Relaxed structures from a DFT study of Hg on Zn's site at the I1 stacking fault on (0001) in ZnO (P63mc)

They can include metastable forms and reference structures, such as a clean host or a free molecule. Learned potentials proposed many of the starting structures, and made any amorphous part.

A guest at one site (HgO108Zn107), relaxed in r2SCAN:
216
Lattice="9.7068 -5.6042 0 0 11.2085 0 -1.6178 0.934 23.4646" pbc="T T T"
O 4.853 -2.802 1.963
O 8.09 -2.804 1.969
O -0.001 0.002 1.967
O 3.236 0.002 1.967
O 6.47 0 1.959
O 1.618 2.802 1.97
O 4.851 2.8 1.967
O 8.088 2.801 1.963
O 0.002 5.604 1.969
O 3.233 5.603 1.967
O 6.471 5.604 1.961
O 1.617 8.406 1.961
Zn 4.855 -0.935 2.589
Zn 8.086 -0.933 2.585
Zn 0 1.868 2.599
Zn 3.235 1.868 2.598
Zn 6.472 1.866 2.589
Zn 1.618 4.669 2.599
Zn 4.854 4.67 2.586
Zn 8.086 4.669 2.588
Zn 0 7.474 2.589
Zn 3.234 7.474 2.588
Zn 6.469 7.47 2.589
Zn 1.617 10.272 2.586
O 4.858 -0.936 4.563
O 8.084 -0.932 4.559
O 0.001 1.869 4.577
O 3.234 1.868 4.577
O 6.474 1.865 4.563
O 1.618 4.669 4.577
O 4.857 4.672 4.56
O 8.084 4.669 4.563
O 0.001 7.477 4.563
O 3.234 7.477 4.563
O 6.467 7.469 4.563
O 1.618 10.269 4.56
Zn 4.853 -2.802 5.195
Zn 8.08 -2.798 5.183
Zn 3.236 -0.01 5.183
Zn 6.47 0 5.2
Zn 1.618 2.802 5.207
Zn 4.862 2.806 5.183
Zn 8.089 2.802 5.195
Zn -0.008 5.609 5.182
Zn 3.243 5.61 5.183
Zn 6.472 5.604 5.2
Zn 1.618 8.405 5.2
Zn -0.001 11.199 5.183
O 4.853 -2.802 7.168
O 8.071 -2.791 7.156
O 3.234 -0.021 7.156
O 6.467 0.002 7.175
O 1.618 2.802 7.198
O 4.871 2.813 7.156
O 8.089 2.802 7.168
O -0.019 5.614 7.155
O 3.254 5.614 7.155
O 6.475 5.606 7.175
O 1.617 8.402 7.175
O 0 11.188 7.156
Zn 4.854 -0.938 7.804
Zn 8.085 -0.932 7.803
Zn -0.027 1.853 7.754
Zn 3.262 1.853 7.754
Zn 6.475 1.869 7.804
Zn 1.617 4.701 7.753
Zn 4.856 4.672 7.803
Zn 8.088 4.666 7.804
Zn -0.004 7.475 7.804
Zn 3.238 7.475 7.804
Zn 6.467 7.474 7.804
Zn 1.617 10.271 7.803
O -0.199 1.753 9.707
O 3.435 1.752 9.707
O 1.618 4.901 9.706
O 4.882 -0.958 9.78
O 1.618 -0.931 9.785
O 8.092 -0.936 9.784
O 6.507 1.855 9.78
O 8.06 4.646 9.78
O 4.85 4.668 9.784
O -0.007 7.509 9.78
O 3.242 7.509 9.78
O 6.436 7.459 9.78
Zn 4.853 -2.802 10.432
Zn 8.029 -2.795 10.423
Zn 3.259 -0.056 10.423
Zn 6.472 0 10.416
Zn 4.913 2.809 10.423
Zn 8.089 2.802 10.432
Zn 6.471 5.604 10.416
Zn -0.036 5.652 10.423
Zn 3.272 5.652 10.423
Zn 1.618 8.407 10.416
Zn -0.024 11.153 10.423
Hg 1.618 2.803 10.452
O 4.853 -2.803 12.414
O 8.083 -2.798 12.406
O 3.234 -0.008 12.407
O 6.467 0.002 12.403
O 4.859 2.806 12.407
O 8.089 2.802 12.414
O -0.007 5.606 12.406
O 3.242 5.606 12.407
O 6.475 5.606 12.403
O 1.618 8.401 12.403
O 0.001 11.201 12.407
O 1.618 2.802 12.693
Zn 8.094 -4.668 13.036
Zn 6.465 -1.862 13.043
Zn 4.848 0.936 13.036
Zn 8.08 0.936 13.043
Zn 6.477 3.742 13.043
Zn 1.617 6.532 13.036
Zn 4.862 6.54 13.043
Zn 0.002 9.331 13.043
Zn 3.233 9.331 13.043
Zn 1.617 0.883 13.092
Zn -0.044 3.761 13.092
Zn 3.279 3.761 13.092
O 6.468 -1.868 15.018
O 4.854 0.933 15.014
O 8.086 0.935 15.018
O 6.473 3.736 15.018
O 1.617 6.538 15.014
O 4.855 6.54 15.018
O 8.088 6.537 15.014
O -0.001 9.337 15.018
O 3.236 9.337 15.018
O 1.617 0.909 15.065
O -0.022 3.748 15.065
O 3.256 3.748 15.066
Zn 4.853 -2.803 15.649
Zn 6.471 -0.001 15.647
Zn 1.617 2.802 15.624
Zn 8.089 2.801 15.649
Zn 6.47 5.603 15.647
Zn 1.617 8.406 15.647
Zn 8.076 -2.809 15.663
Zn 3.247 -0.008 15.663
Zn 4.866 2.795 15.663
Zn -0.001 5.618 15.663
Zn 3.236 5.618 15.663
Zn -0.013 11.2 15.663
O 4.853 -2.803 17.624
O 8.083 -2.806 17.636
O 3.241 -0.004 17.636
O 6.471 -0.001 17.623
O 1.617 2.802 17.615
O 4.859 2.798 17.636
O 8.089 2.801 17.624
O -0.001 5.61 17.636
O 3.235 5.61 17.636
O 6.47 5.604 17.623
O 1.617 8.406 17.623
O -0.006 11.204 17.636
Zn 1.617 0.937 18.243
Zn 0.002 3.734 18.244
Zn 3.232 3.734 18.243
Zn 6.468 -1.867 18.256
Zn 4.856 0.931 18.261
Zn 8.085 0.935 18.256
Zn 6.474 3.738 18.255
Zn 1.617 6.541 18.26
Zn 4.856 6.539 18.256
Zn 8.085 6.536 18.26
Zn 0 9.336 18.256
Zn 3.235 9.336 18.255
O 6.47 -1.868 20.23
O 1.617 0.934 20.222
O 4.854 0.932 20.234
O 8.087 0.933 20.23
O -0.001 3.735 20.223
O 3.234 3.735 20.222
O 6.472 3.737 20.23
O 1.617 6.538 20.234
O 4.854 6.538 20.231
O 8.088 6.538 20.234
O 0 9.339 20.231
O 3.235 9.338 20.23
Zn 1.617 2.802 20.85
Zn 4.853 -2.802 20.856
Zn 8.09 -2.801 20.854
Zn 0.001 0 20.853
Zn 3.232 0 20.851
Zn 6.472 -0.001 20.86
Zn 4.851 2.804 20.851
Zn 8.088 2.801 20.856
Zn -0.002 5.601 20.854
Zn 3.235 5.601 20.853
Zn 6.471 5.604 20.858
Zn 1.617 8.405 20.858
O 4.854 -2.802 22.83
O 8.09 -2.802 22.83
O 0 0.001 22.829
O 3.233 0 22.827
O 6.472 -0.001 22.834
O 1.616 2.802 22.827
O 4.852 2.803 22.827
O 8.088 2.8 22.83
O -0.001 5.602 22.83
O 3.234 5.603 22.829
O 6.472 5.604 22.832
O 1.618 8.405 22.832
Zn 4.851 0.934 23.449
Zn 3.235 -1.867 23.453
Zn 6.472 -1.87 23.458
Zn -1.618 0.935 23.456
Zn 1.617 0.935 23.455
Zn 0 3.735 23.459
Zn 3.234 3.735 23.455
Zn 6.47 3.735 23.453
Zn -1.616 6.537 23.458
Zn 1.616 6.536 23.456
Zn 4.852 6.538 23.452
Zn -0.001 9.341 23.452

A guest at one site (HgO108Zn107), relaxed in r2SCAN:
216
Lattice="9.7068 -5.6042 0 0 11.2085 0 -1.6178 0.934 23.4646" pbc="T T T"
Zn 8.09 -2.802 -0.002
Zn 8.09 2.803 -0.001
Zn 3.236 5.604 -0.001
Zn 6.472 5.605 -0.002
O 4.855 -2.801 1.969
O 8.091 -2.802 1.973
O 0.001 0 1.972
O 3.236 0 1.97
O 6.471 -0.001 1.969
O 1.619 2.802 1.972
O 4.852 2.802 1.968
O 8.089 2.803 1.973
O 0.001 5.605 1.972
O 3.235 5.604 1.973
O 6.472 5.604 1.972
O 1.618 8.409 1.968
Zn 6.472 -3.735 2.595
Zn 1.619 -0.933 2.598
Zn 4.854 -0.933 2.597
Zn 8.089 -0.934 2.595
Zn 0.001 1.868 2.599
Zn 3.236 1.868 2.598
Zn 6.47 1.868 2.593
Zn 1.618 4.67 2.599
Zn 4.854 4.669 2.595
Zn 8.09 4.671 2.6
Zn 0.002 7.474 2.595
Zn 3.236 7.474 2.593
O 6.474 -3.736 4.569
O 1.619 -0.934 4.575
O 4.855 -0.934 4.574
O 8.091 -0.935 4.569
O 0.001 1.868 4.575
O 3.237 1.868 4.575
O 6.47 1.868 4.568
O 1.619 4.671 4.576
O 4.853 4.668 4.569
O 8.089 4.67 4.576
O 0.002 7.474 4.569
O 3.235 7.475 4.568
Zn 8.089 -2.801 5.2
Zn 0.001 0 5.199
Zn 3.237 0 5.199
Zn 6.475 0.001 5.194
Zn 1.619 2.803 5.199
Zn 4.856 2.803 5.2
Zn 8.089 2.798 5.194
Zn -0.002 5.607 5.195
Zn 3.239 5.608 5.194
Zn 6.468 5.606 5.195
Zn 1.619 8.405 5.2
Zn 4.855 8.403 5.194
O 8.088 -2.802 7.176
O 3.239 -0.002 7.177
O 6.481 0.001 7.168
O 1.618 2.805 7.177
O 4.855 2.803 7.176
O 8.086 2.792 7.168
O -0.006 5.612 7.169
O 3.243 5.612 7.168
O 6.462 5.606 7.169
O 1.618 8.404 7.176
O 4.857 8.397 7.168
O -0.002 11.206 7.177
Zn 4.867 -0.942 7.778
Zn 8.093 -0.935 7.808
Zn -0.002 1.869 7.797
Zn 3.238 1.869 7.797
Zn 6.47 1.864 7.809
Zn 1.618 4.685 7.777
Zn 4.85 4.67 7.808
Zn 8.076 4.662 7.777
Zn -0.001 7.475 7.808
Zn 3.238 7.475 7.809
Zn 6.474 7.469 7.808
Zn 1.618 10.271 7.797
O 4.889 -0.956 9.745
O 8.053 4.649 9.745
O 1.618 4.711 9.745
O 1.618 -0.93 9.777
O 8.104 -0.94 9.785
O 0.005 1.865 9.777
O 3.232 1.865 9.777
O 6.459 1.857 9.785
O 4.838 4.664 9.785
O -0.003 7.487 9.785
O 3.239 7.487 9.785
O 6.484 7.461 9.785
Zn -0.033 11.189 10.35
Zn 4.868 -2.806 10.413
Zn 8.097 -2.807 10.42
Zn 3.269 -0.02 10.35
Zn 6.481 -0.012 10.413
Zn 1.618 2.839 10.35
Zn 4.846 2.797 10.42
Zn 8.075 2.798 10.413
Zn 0.005 5.617 10.413
Zn 3.231 5.617 10.413
Zn 6.462 5.593 10.413
Zn 1.618 8.414 10.42
O 3.445 -0.122 12.31
O 1.618 3.043 12.31
O -0.21 11.086 12.309
O 8.098 -2.808 12.406
O 6.509 -0.019 12.394
O 4.844 2.796 12.406
O 8.054 2.777 12.394
O -0.004 5.646 12.394
O 3.239 5.646 12.394
O 6.433 5.585 12.393
O 1.618 8.416 12.406
O 4.888 8.381 12.394
Zn 6.477 -1.873 13.035
Hg 1.617 0.932 12.992
Zn 4.916 0.934 13.038
Zn 8.089 0.933 13.045
Zn 6.465 3.732 13.035
Zn -0.033 3.789 13.038
Zn 3.268 3.789 13.038
Zn 1.618 6.544 13.035
Zn 4.853 6.537 13.045
Zn 8.026 6.538 13.038
Zn -0.031 9.284 13.038
Zn 3.266 9.284 13.038
O 6.475 -1.872 15.016
O 4.859 0.93 15.015
O 8.088 0.933 15.022
O -0.001 3.743 15.015
O 3.235 3.743 15.015
O 6.466 3.733 15.016
O 1.617 6.543 15.016
O 4.853 6.538 15.022
O 8.082 6.534 15.015
O -0.007 9.336 15.015
O 3.241 9.336 15.015
O 1.617 0.933 15.252
Zn 8.094 -2.806 15.646
Zn 4.847 2.798 15.647
Zn 1.617 8.412 15.647
Zn 4.86 -2.805 15.651
Zn 3.269 -0.021 15.687
Zn 6.476 -0.006 15.651
Zn 1.617 2.841 15.687
Zn 8.081 2.799 15.651
Zn 0.001 5.611 15.651
Zn 3.233 5.611 15.651
Zn 6.465 5.598 15.651
Zn -0.035 11.188 15.687
O 4.855 -2.804 17.626
O 8.089 -2.802 17.624
O 6.473 -0.001 17.626
O 4.853 2.802 17.624
O 8.087 2.8 17.626
O -0.001 5.607 17.626
O 3.236 5.607 17.626
O 6.468 5.603 17.626
O 1.617 8.406 17.624
O 3.253 -0.01 17.662
O 1.617 2.823 17.662
O -0.018 11.198 17.662
Zn 1.617 0.934 18.232
Zn 6.471 -1.868 18.255
Zn 4.863 0.939 18.267
Zn 8.089 0.934 18.256
Zn -0.01 3.742 18.267
Zn 3.244 3.742 18.267
Zn 6.471 3.736 18.254
Zn 1.617 6.538 18.254
Zn 4.853 6.538 18.256
Zn 8.079 6.543 18.267
Zn -0.001 9.329 18.267
Zn 3.236 9.329 18.267
O 8.084 -4.667 20.24
O 6.471 -1.868 20.23
O 1.618 0.934 20.221
O 4.858 0.937 20.24
O 8.089 0.934 20.231
O -0.004 3.739 20.24
O 3.24 3.739 20.241
O 6.471 3.737 20.23
O 1.618 6.538 20.23
O 4.853 6.538 20.231
O 0 9.336 20.241
O 3.236 9.335 20.24
Zn 4.856 -2.803 20.861
Zn 8.087 -2.801 20.865
Zn 0.003 0.002 20.851
Zn 3.233 0.002 20.85
Zn 6.474 -0.002 20.861
Zn 1.617 2.799 20.851
Zn 4.856 2.804 20.864
Zn 8.086 2.801 20.861
Zn 0 5.607 20.862
Zn 3.235 5.607 20.861
Zn 6.469 5.603 20.862
Zn 1.618 8.404 20.865
O 4.855 -2.802 22.836
O 8.089 -2.802 22.839
O 0.001 0.002 22.83
O 3.235 0.001 22.829
O 6.473 0 22.836
O 1.617 2.802 22.83
O 4.855 2.803 22.838
O 8.088 2.802 22.836
O 0.001 5.605 22.836
O 3.236 5.606 22.836
O 6.471 5.604 22.836
O 1.618 8.406 22.838
Zn 3.237 -1.865 23.458
Zn -1.616 0.933 23.46
Zn 1.618 0.935 23.458
Zn 4.852 0.933 23.458
Zn 0.002 3.736 23.46
Zn 3.234 3.736 23.457
Zn -1.617 6.539 23.462
Zn 0 9.343 23.457

A guest at one site (HgO108Zn107), relaxed in r2SCAN:
216
Lattice="9.7068 -5.6042 0 0 11.2085 0 -1.6178 0.934 23.4646" pbc="T T T"
O 8.085 -2.798 1.956
O 3.236 0 1.969
O 6.476 -0.003 1.951
O 1.618 2.802 1.969
O 4.853 2.802 1.969
O 8.093 2.806 1.956
O -0.006 5.606 1.956
O 3.236 5.61 1.952
O 6.477 5.606 1.956
O 1.619 8.401 1.956
O 4.852 8.401 1.956
O -0.005 11.206 1.952
Zn 6.471 -3.736 2.589
Zn 4.862 -0.94 2.575
Zn 8.089 -0.934 2.594
Zn -0.009 1.863 2.575
Zn 3.236 1.868 2.595
Zn 6.481 1.863 2.575
Zn 1.617 4.681 2.575
Zn 4.854 4.68 2.575
Zn 8.089 4.67 2.595
Zn 0 7.472 2.589
Zn 3.236 7.473 2.595
Zn 1.609 10.269 2.575
O 4.873 -0.944 4.547
O -0.019 1.856 4.547
O 6.49 1.856 4.547
O 1.619 4.693 4.547
O 4.853 4.692 4.547
O 1.598 10.264 4.547
O 6.471 -3.736 4.562
O 8.092 -0.936 4.57
O 3.236 1.868 4.586
O 8.086 4.668 4.57
O 0 7.472 4.562
O 3.236 7.476 4.57
Zn 3.236 -0.031 5.14
Zn 1.591 2.818 5.14
Zn 4.88 2.818 5.14
Zn 4.857 -2.805 5.198
Zn 8.085 -2.803 5.198
Zn 6.473 -0.001 5.2
Zn 8.093 2.801 5.198
Zn 0 5.608 5.198
Zn 3.236 5.607 5.199
Zn 6.472 5.608 5.198
Zn 1.615 8.404 5.198
Zn -0.002 11.207 5.199
O 3.236 -0.233 7.091
O 1.416 2.919 7.091
O 5.055 2.919 7.091
O 8.053 -2.788 7.174
O 0.008 0.005 7.182
O 6.463 0.005 7.182
O 8.125 2.816 7.174
O -0.03 5.629 7.174
O 3.236 5.595 7.182
O 6.502 5.629 7.174
O 1.612 8.368 7.174
O 4.859 8.368 7.174
Zn 6.471 -3.736 7.824
Zn 4.884 -0.983 7.816
Zn 8.085 -0.932 7.807
Zn -0.057 1.867 7.816
Hg 3.236 1.868 7.827
Zn 6.529 1.867 7.817
Zn 1.59 4.721 7.816
Zn 4.881 4.721 7.816
Zn 8.093 4.672 7.807
Zn 0 7.472 7.824
Zn 3.236 7.468 7.807
Zn 1.588 10.225 7.816
O 6.471 -3.736 9.802
O 4.851 -0.941 9.795
O 8.083 -0.931 9.789
O -0.004 1.873 9.795
O 6.476 1.873 9.795
O 1.611 4.672 9.795
O 4.86 4.672 9.795
O 8.095 4.674 9.789
O 0 7.472 9.802
O 3.236 7.466 9.789
O 1.62 10.268 9.795
O 3.236 1.868 10.061
Zn 8.083 -2.794 10.429
Zn 0.006 0.003 10.423
Zn 6.466 0.003 10.423
Zn 8.095 2.81 10.429
Zn -0.01 5.606 10.429
Zn 3.236 5.598 10.423
Zn 6.481 5.606 10.429
Zn 1.622 8.397 10.429
Zn 4.85 8.397 10.429
Zn 3.236 -0.046 10.482
Zn 1.578 2.825 10.482
Zn 4.893 2.825 10.482
O 8.083 -2.797 12.41
O 0.005 0.003 12.406
O 6.466 0.003 12.406
O 8.095 2.807 12.41
O -0.007 5.607 12.41
O 3.236 5.598 12.406
O 6.479 5.607 12.41
O 1.619 8.399 12.41
O 4.852 8.399 12.41
O 3.236 -0.023 12.46
O 1.598 2.814 12.459
O 4.874 2.814 12.46
Zn 8.096 -4.665 13.038
Zn 6.463 -1.865 13.038
Zn 8.083 0.939 13.038
Zn 1.616 6.53 13.038
Zn 4.855 6.53 13.038
Zn 0.008 9.343 13.038
Zn 1.62 0.935 13.051
Zn 4.851 0.935 13.051
Zn -0.021 3.748 13.062
Zn 3.236 3.733 13.051
Zn 6.492 3.748 13.062
Zn 3.236 9.316 13.062
O 8.09 -4.669 15.014
O 6.469 -1.868 15.014
O 1.616 0.933 15.027
O 4.855 0.933 15.027
O 8.088 0.935 15.014
O -0.007 3.74 15.033
O 3.235 3.737 15.027
O 6.478 3.74 15.033
O 1.617 6.536 15.014
O 4.854 6.536 15.014
O 0.002 9.341 15.014
O 3.235 9.332 15.033
Zn 8.084 -2.803 15.649
Zn 3.235 -0.002 15.645
Zn 6.473 -0.001 15.647
Zn 1.615 2.803 15.646
Zn 4.855 2.803 15.645
Zn 8.095 2.801 15.648
Zn -0.002 5.609 15.649
Zn 3.235 5.606 15.646
Zn 6.473 5.61 15.649
Zn 1.614 8.402 15.649
Zn 4.857 8.402 15.648
Zn -0.002 11.208 15.646
O 4.855 -2.804 17.622
O 8.088 -2.803 17.623
O -0.001 0 17.621
O 3.235 0 17.622
O 6.472 -0.001 17.622
O 1.617 2.803 17.622
O 4.854 2.803 17.622
O 8.091 2.801 17.622
O 0 5.605 17.623
O 3.235 5.605 17.621
O 6.472 5.606 17.623
O 1.616 8.404 17.623
Zn 3.236 -1.869 18.244
Zn 6.471 -1.868 18.249
Zn 1.618 0.935 18.247
Zn 4.853 0.934 18.245
Zn 8.089 0.934 18.249
Zn 0 3.736 18.247
Zn 3.235 3.736 18.247
Zn 6.472 3.736 18.244
Zn 4.853 6.537 18.249
Zn 0 9.341 18.249
Zn 8.09 -4.67 18.251
Zn 1.618 6.537 18.251
O 8.09 -4.67 20.225
O 3.236 -1.868 20.22
O 6.472 -1.869 20.223
O 1.617 0.935 20.223
O 4.852 0.934 20.221
O 8.09 0.934 20.223
O 0 3.736 20.223
O 3.235 3.736 20.223
O 6.471 3.735 20.22
O 1.618 6.537 20.225
O 4.852 6.538 20.223
O 0 9.342 20.223
Zn 4.853 -2.802 20.846
Zn 3.235 0 20.848
Zn 6.471 0 20.844
Zn 4.853 2.803 20.848
Zn 8.089 2.802 20.846
Zn 6.471 5.603 20.844
Zn 1.618 8.407 20.844
Zn 8.09 -2.801 20.85
Zn 0.002 0 20.851
Zn 1.618 2.802 20.851
Zn -0.001 5.603 20.85
Zn 3.236 5.602 20.851
O 4.853 -2.802 22.82
O 8.09 -2.8 22.826
O 0.002 0 22.826
O 3.234 0 22.824
O 6.472 0 22.818
O 1.618 2.802 22.828
O 4.853 2.804 22.824
O 8.089 2.802 22.82
O -0.001 5.603 22.826
O 3.237 5.603 22.826
O 6.471 5.604 22.818
O 1.618 8.407 22.818
Zn 6.469 -1.866 23.447
Zn 4.855 0.933 23.442
Zn 8.086 0.935 23.447
Zn 6.473 3.738 23.447
Zn 1.618 6.541 23.443
Zn 4.856 6.539 23.447
Zn 8.087 6.537 23.443
Zn 0.001 9.338 23.447
Zn 3.235 9.338 23.447
Zn 1.618 0.934 23.455
Zn 0.001 3.736 23.455
Zn 3.236 3.736 23.455

A guest at one site (HgO108Zn107), relaxed in r2SCAN:
216
Lattice="9.7068 -5.6042 0 0 11.2085 0 -1.6178 0.934 23.4646" pbc="T T T"
Zn 8.087 -2.8 0.004
Zn 6.476 -0.002 0.008
Zn 9.705 0.001 0.004
Zn 8.093 2.804 0.004
Zn 3.236 5.607 0.008
Zn 6.475 5.606 0.004
Zn 9.705 5.602 0.008
Zn 1.619 8.402 0.004
Zn 4.854 8.402 0.004
O 8.089 -2.801 1.978
O 0 0 1.981
O 3.237 0 1.97
O 6.474 -0.001 1.981
O 1.619 2.802 1.972
O 4.854 2.802 1.97
O 8.092 2.803 1.978
O 0 5.605 1.978
O 3.236 5.605 1.981
O 6.474 5.605 1.978
O 1.619 8.405 1.978
O 4.854 8.405 1.978
Zn 6.473 -3.736 2.604
Zn 1.621 -0.933 2.6
Zn 4.852 -0.934 2.599
Zn 8.091 -0.935 2.607
Zn 0.002 1.87 2.601
Zn 3.237 1.868 2.598
Zn 6.471 1.87 2.599
Zn 1.618 4.668 2.601
Zn 4.855 4.668 2.6
Zn 8.09 4.67 2.606
Zn 0.001 7.472 2.605
Zn 3.237 7.472 2.606
O 6.473 -3.735 4.579
O 1.62 -0.932 4.576
O 4.854 -0.933 4.575
O 8.092 -0.935 4.581
O 0.002 1.869 4.577
O 3.237 1.868 4.574
O 6.471 1.869 4.575
O 1.619 4.67 4.577
O 4.854 4.669 4.576
O 8.091 4.671 4.58
O 0.001 7.472 4.579
O 3.237 7.472 4.58
Zn 4.855 -2.801 5.201
Zn 8.091 -2.803 5.206
Zn 0.002 0.001 5.204
Zn 3.237 0.001 5.203
Zn 6.472 0.001 5.199
Zn 1.62 2.802 5.202
Zn 4.854 2.802 5.203
Zn 8.089 2.802 5.201
Zn 0.003 5.604 5.206
Zn 3.237 5.604 5.204
Zn 6.471 5.604 5.201
Zn 1.619 8.408 5.201
O 4.854 -2.802 7.175
O 8.09 -2.803 7.181
O 0 0.001 7.18
O 3.238 0.001 7.179
O 6.474 -0.001 7.173
O 1.619 2.802 7.178
O 4.854 2.801 7.179
O 8.09 2.802 7.175
O 0.002 5.605 7.181
O 3.236 5.605 7.18
O 6.47 5.603 7.175
O 1.619 8.409 7.175
Zn 1.619 -0.934 7.804
Zn 4.858 -0.934 7.801
Zn 8.089 -0.933 7.804
Zn 0.002 1.869 7.806
Zn 3.236 1.869 7.806
Zn 6.474 1.866 7.801
Zn 1.619 4.669 7.806
Zn 4.854 4.67 7.804
Zn 8.087 4.67 7.801
Zn 0.002 7.476 7.802
Zn 3.236 7.476 7.801
Zn 6.469 7.47 7.802
O 1.618 -0.932 9.779
O 4.862 -0.936 9.775
O 8.091 -0.935 9.779
O 0.003 1.869 9.782
O 3.234 1.869 9.782
O 6.478 1.861 9.775
O 1.618 4.667 9.782
O 4.852 4.669 9.779
O 8.081 4.668 9.775
O 0.003 7.481 9.775
O 3.233 7.481 9.775
O 6.465 7.466 9.775
Zn 4.854 -2.802 10.41
Zn 8.081 -2.807 10.396
Zn 3.244 -0.004 10.397
Zn 6.475 -0.002 10.416
Zn 1.618 2.802 10.415
Zn 4.862 2.797 10.396
Zn 8.089 2.802 10.41
Zn 0.001 5.614 10.396
Zn 3.236 5.614 10.396
Zn 6.468 5.602 10.416
Zn 1.618 8.411 10.416
Zn -0.008 11.204 10.396
O 4.853 -2.803 12.388
O 8.071 -2.814 12.374
O 3.254 -0.01 12.374
O 6.474 -0.002 12.396
O 1.618 2.802 12.411
O 4.871 2.79 12.374
O 8.089 2.802 12.388
O 0 5.625 12.374
O 3.235 5.625 12.374
O 6.468 5.602 12.396
O 1.618 8.41 12.396
O -0.019 11.198 12.374
Zn 6.467 -1.87 13.025
Zn 1.617 0.904 12.97
Zn 4.855 0.932 13.025
Zn 8.088 0.938 13.025
Zn 6.475 3.734 13.025
Zn -0.027 3.751 12.969
Zn 3.262 3.751 12.969
Zn 1.618 6.54 13.025
Zn 4.854 6.542 13.025
Zn 8.086 6.536 13.025
Zn -0.003 9.337 13.025
Zn 3.238 9.337 13.025
O 1.617 0.703 14.921
O -0.201 3.851 14.92
O 3.436 3.851 14.92
O 8.095 -4.667 15.008
O 6.434 -1.855 15.001
O 4.846 0.937 15.008
O 8.058 0.957 15.001
O 6.507 3.749 15.001
O 1.617 6.529 15.008
O 4.883 6.562 15.001
O -0.006 9.301 15.001
O 3.24 9.301 15.001
Zn 8.03 -2.806 15.642
Zn 3.266 -0.05 15.643
Zn 6.467 0.001 15.635
Zn 4.911 2.798 15.643
Zn 6.474 5.605 15.635
Zn -0.028 5.655 15.642
Zn 3.262 5.655 15.642
Zn 1.617 8.402 15.636
Zn -0.031 11.159 15.642
Hg 1.617 2.803 15.661
Zn 8.089 2.801 15.651
Zn 4.852 8.406 15.651
O 8.084 -2.8 17.621
O 3.235 -0.007 17.621
O 6.467 0.002 17.618
O 4.858 2.804 17.621
O 8.089 2.801 17.628
O -0.005 5.606 17.621
O 3.241 5.606 17.621
O 6.475 5.606 17.618
O 1.618 8.4 17.618
O 4.853 8.405 17.628
O 0 11.202 17.621
O 1.617 2.801 17.897
Zn 8.093 -4.669 18.252
Zn 6.465 -1.863 18.255
Zn 1.618 0.883 18.305
Zn 4.849 0.936 18.252
Zn 8.081 0.935 18.255
Zn 6.477 3.741 18.255
Zn -0.043 3.76 18.305
Zn 3.278 3.76 18.305
Zn 1.618 6.532 18.252
Zn 4.861 6.539 18.255
Zn 0.002 9.332 18.255
Zn 3.233 9.331 18.255
O 6.469 -1.868 20.23
O 4.855 0.933 20.229
O 8.088 0.935 20.23
O 6.474 3.736 20.23
O 1.618 6.538 20.229
O 4.856 6.539 20.23
O 8.088 6.537 20.229
O 0 9.337 20.23
O 3.237 9.337 20.23
O 1.618 0.91 20.277
O -0.02 3.747 20.277
O 3.256 3.747 20.277
Zn 1.618 2.801 20.839
Zn 4.854 -2.803 20.86
Zn 8.077 -2.809 20.876
Zn 3.248 -0.009 20.876
Zn 6.473 -0.001 20.86
Zn 4.866 2.795 20.876
Zn 8.089 2.801 20.86
Zn -0.001 5.618 20.876
Zn 3.237 5.618 20.876
Zn 6.47 5.603 20.86
Zn 1.618 8.407 20.86
Zn -0.012 11.2 20.876
O 4.854 -2.802 22.836
O 8.085 -2.805 22.848
O 3.242 -0.004 22.849
O 6.473 -0.001 22.835
O 1.618 2.802 22.828
O 4.86 2.799 22.848
O 8.09 2.802 22.836
O 0.001 5.61 22.848
O 3.237 5.61 22.848
O 6.472 5.604 22.835
O 1.619 8.407 22.835
O -0.004 11.205 22.848
Zn 1.619 0.937 23.456
Zn 0.003 3.734 23.457
Zn 3.234 3.734 23.456
